Relaxed structures from a DFT study of a single Ru adatom on Ta(100)

They can include metastable forms and reference structures, such as a clean host or a free molecule. Learned potentials proposed many of the starting structures, and made any amorphous part.

A clean slab (Ta96), relaxed in r2SCAN+rVV10 with the first 32 atoms held:
96
Lattice="13.1768 0 0 0 13.1768 0 0 0 23.7" pbc="T T F"
Ta 0 0 2
Ta 3.294 0 2
Ta 6.588 0 2
Ta 9.883 0 2
Ta 0 3.294 2
Ta 3.294 3.294 2
Ta 6.588 3.294 2
Ta 9.883 3.294 2
Ta 0 6.588 2
Ta 3.294 6.588 2
Ta 6.588 6.588 2
Ta 9.883 6.588 2
Ta 0 9.883 2
Ta 3.294 9.883 2
Ta 6.588 9.883 2
Ta 9.883 9.883 2
Ta 1.647 1.647 3.647
Ta 4.941 1.647 3.647
Ta 8.236 1.647 3.647
Ta 11.53 1.647 3.647
Ta 1.647 4.941 3.647
Ta 4.941 4.941 3.647
Ta 8.236 4.941 3.647
Ta 11.53 4.941 3.647
Ta 1.647 8.236 3.647
Ta 4.941 8.236 3.647
Ta 8.236 8.236 3.647
Ta 11.53 8.236 3.647
Ta 1.647 11.53 3.647
Ta 4.941 11.53 3.647
Ta 8.236 11.53 3.647
Ta 11.53 11.53 3.647
Ta 0 0 5.245
Ta 3.294 0 5.245
Ta 6.588 0 5.245
Ta 9.883 0 5.245
Ta 0 3.294 5.245
Ta 3.294 3.294 5.245
Ta 6.588 3.294 5.245
Ta 9.883 3.294 5.245
Ta 0 6.588 5.245
Ta 3.294 6.588 5.245
Ta 6.588 6.588 5.245
Ta 9.883 6.588 5.245
Ta 0 9.883 5.245
Ta 3.294 9.883 5.245
Ta 6.588 9.883 5.245
Ta 9.883 9.883 5.245
Ta 1.647 1.647 6.962
Ta 4.941 1.647 6.962
Ta 8.236 1.647 6.962
Ta 11.53 1.647 6.962
Ta 1.647 4.941 6.962
Ta 4.941 4.941 6.962
Ta 8.236 4.941 6.962
Ta 11.53 4.941 6.962
Ta 1.647 8.236 6.962
Ta 4.941 8.236 6.962
Ta 8.236 8.236 6.962
Ta 11.53 8.236 6.962
Ta 1.647 11.53 6.962
Ta 4.941 11.53 6.962
Ta 8.236 11.53 6.962
Ta 11.53 11.53 6.962
Ta 0 0 8.594
Ta 3.294 0 8.594
Ta 6.588 0 8.594
Ta 9.883 0 8.594
Ta 0 3.294 8.594
Ta 3.294 3.294 8.594
Ta 6.588 3.294 8.594
Ta 9.883 3.294 8.594
Ta 0 6.588 8.594
Ta 3.294 6.588 8.594
Ta 6.588 6.588 8.594
Ta 9.883 6.588 8.594
Ta 0 9.883 8.594
Ta 3.294 9.883 8.594
Ta 6.588 9.883 8.594
Ta 9.883 9.883 8.594
Ta 1.647 1.647 10.041
Ta 4.941 1.647 10.041
Ta 8.236 1.647 10.041
Ta 11.53 1.647 10.041
Ta 1.647 4.941 10.041
Ta 4.941 4.941 10.041
Ta 8.236 4.941 10.041
Ta 11.53 4.941 10.041
Ta 1.647 8.236 10.041
Ta 4.941 8.236 10.041
Ta 8.236 8.236 10.041
Ta 11.53 8.236 10.041
Ta 1.647 11.53 10.041
Ta 4.941 11.53 10.041
Ta 8.236 11.53 10.041
Ta 11.53 11.53 10.041

A clean slab (Ta96), relaxed in PBEsol with the first 32 atoms held:
96
Lattice="13.1259 0 0 0 13.1259 0 0 0 23.6085" pbc="T T F"
Ta 0 0 1.992
Ta 3.282 0 1.992
Ta 6.563 0 1.992
Ta 9.845 0 1.992
Ta 0 3.282 1.992
Ta 3.282 3.282 1.992
Ta 6.563 3.282 1.992
Ta 9.845 3.282 1.992
Ta 0 6.563 1.992
Ta 3.282 6.563 1.992
Ta 6.563 6.563 1.992
Ta 9.845 6.563 1.992
Ta 0 9.845 1.992
Ta 3.282 9.845 1.992
Ta 6.563 9.845 1.992
Ta 9.845 9.845 1.992
Ta 1.641 1.641 3.633
Ta 4.922 1.641 3.633
Ta 8.204 1.641 3.633
Ta 11.485 1.641 3.633
Ta 1.641 4.922 3.633
Ta 4.922 4.922 3.633
Ta 8.204 4.922 3.633
Ta 11.485 4.922 3.633
Ta 1.641 8.204 3.633
Ta 4.922 8.204 3.633
Ta 8.204 8.204 3.633
Ta 11.485 8.204 3.633
Ta 1.641 11.485 3.633
Ta 4.922 11.485 3.633
Ta 8.204 11.485 3.633
Ta 11.485 11.485 3.633
Ta 0 0 5.223
Ta 3.282 0 5.223
Ta 6.563 0 5.223
Ta 9.845 0 5.223
Ta 0 3.282 5.223
Ta 3.282 3.282 5.223
Ta 6.563 3.282 5.223
Ta 9.845 3.282 5.223
Ta 0 6.563 5.223
Ta 3.282 6.563 5.223
Ta 6.563 6.563 5.223
Ta 9.845 6.563 5.223
Ta 0 9.845 5.223
Ta 3.282 9.845 5.223
Ta 6.563 9.845 5.223
Ta 9.845 9.845 5.223
Ta 1.641 1.641 6.934
Ta 4.922 1.641 6.934
Ta 8.204 1.641 6.934
Ta 11.485 1.641 6.934
Ta 1.641 4.922 6.934
Ta 4.922 4.922 6.934
Ta 8.204 4.922 6.934
Ta 11.485 4.922 6.934
Ta 1.641 8.204 6.934
Ta 4.922 8.204 6.934
Ta 8.204 8.204 6.934
Ta 11.485 8.204 6.934
Ta 1.641 11.485 6.934
Ta 4.922 11.485 6.934
Ta 8.204 11.485 6.934
Ta 11.485 11.485 6.934
Ta 0 0 8.559
Ta 3.282 0 8.559
Ta 6.563 0 8.559
Ta 9.845 0 8.559
Ta 0 3.282 8.559
Ta 3.282 3.282 8.559
Ta 6.563 3.282 8.559
Ta 9.845 3.282 8.559
Ta 0 6.563 8.559
Ta 3.282 6.563 8.559
Ta 6.563 6.563 8.559
Ta 9.845 6.563 8.559
Ta 0 9.845 8.559
Ta 3.282 9.845 8.559
Ta 6.563 9.845 8.559
Ta 9.845 9.845 8.559
Ta 1.641 1.641 10.002
Ta 4.922 1.641 10.002
Ta 8.204 1.641 10.002
Ta 11.485 1.641 10.002
Ta 1.641 4.922 10.002
Ta 4.922 4.922 10.002
Ta 8.204 4.922 10.002
Ta 11.485 4.922 10.002
Ta 1.641 8.204 10.002
Ta 4.922 8.204 10.002
Ta 8.204 8.204 10.002
Ta 11.485 8.204 10.002
Ta 1.641 11.485 10.002
Ta 4.922 11.485 10.002
Ta 8.204 11.485 10.002
Ta 11.485 11.485 10.002

A clean slab (Ta96), relaxed in RPBE with the first 32 atoms held:
96
Lattice="13.3568 0 0 0 13.3568 0 0 0 24.0237" pbc="T T F"
Ta 0 0 2.027
Ta 3.339 0 2.027
Ta 6.678 0 2.027
Ta 10.018 0 2.027
Ta 0 3.339 2.027
Ta 3.339 3.339 2.027
Ta 6.678 3.339 2.027
Ta 10.018 3.339 2.027
Ta 0 6.678 2.027
Ta 3.339 6.678 2.027
Ta 6.678 6.678 2.027
Ta 10.018 6.678 2.027
Ta 0 10.018 2.027
Ta 3.339 10.018 2.027
Ta 6.678 10.018 2.027
Ta 10.018 10.018 2.027
Ta 1.67 1.67 3.697
Ta 5.009 1.67 3.697
Ta 8.348 1.67 3.697
Ta 11.687 1.67 3.697
Ta 1.67 5.009 3.697
Ta 5.009 5.009 3.697
Ta 8.348 5.009 3.697
Ta 11.687 5.009 3.697
Ta 1.67 8.348 3.697
Ta 5.009 8.348 3.697
Ta 8.348 8.348 3.697
Ta 11.687 8.348 3.697
Ta 1.67 11.687 3.697
Ta 5.009 11.687 3.697
Ta 8.348 11.687 3.697
Ta 11.687 11.687 3.697
Ta 0 0 5.317
Ta 3.339 0 5.317
Ta 6.678 0 5.317
Ta 10.018 0 5.317
Ta 0 3.339 5.317
Ta 3.339 3.339 5.317
Ta 6.678 3.339 5.317
Ta 10.018 3.339 5.317
Ta 0 6.678 5.317
Ta 3.339 6.678 5.317
Ta 6.678 6.678 5.317
Ta 10.018 6.678 5.317
Ta 0 10.018 5.317
Ta 3.339 10.018 5.317
Ta 6.678 10.018 5.317
Ta 10.018 10.018 5.317
Ta 1.67 1.67 7.053
Ta 5.009 1.67 7.053
Ta 8.348 1.67 7.053
Ta 11.687 1.67 7.053
Ta 1.67 5.009 7.053
Ta 5.009 5.009 7.053
Ta 8.348 5.009 7.053
Ta 11.687 5.009 7.053
Ta 1.67 8.348 7.053
Ta 5.009 8.348 7.053
Ta 8.348 8.348 7.053
Ta 11.687 8.348 7.053
Ta 1.67 11.687 7.053
Ta 5.009 11.687 7.053
Ta 8.348 11.687 7.053
Ta 11.687 11.687 7.053
Ta 0 0 8.71
Ta 3.339 0 8.71
Ta 6.678 0 8.71
Ta 10.018 0 8.71
Ta 0 3.339 8.71
Ta 3.339 3.339 8.71
Ta 6.678 3.339 8.71
Ta 10.018 3.339 8.71
Ta 0 6.678 8.71
Ta 3.339 6.678 8.71
Ta 6.678 6.678 8.71
Ta 10.018 6.678 8.71
Ta 0 10.018 8.71
Ta 3.339 10.018 8.71
Ta 6.678 10.018 8.71
Ta 10.018 10.018 8.71
Ta 1.67 1.67 10.168
Ta 5.009 1.67 10.168
Ta 8.348 1.67 10.168
Ta 11.687 1.67 10.168
Ta 1.67 5.009 10.168
Ta 5.009 5.009 10.168
Ta 8.348 5.009 10.168
Ta 11.687 5.009 10.168
Ta 1.67 8.348 10.168
Ta 5.009 8.348 10.168
Ta 8.348 8.348 10.168
Ta 11.687 8.348 10.168
Ta 1.67 11.687 10.168
Ta 5.009 11.687 10.168
Ta 8.348 11.687 10.168
Ta 11.687 11.687 10.168
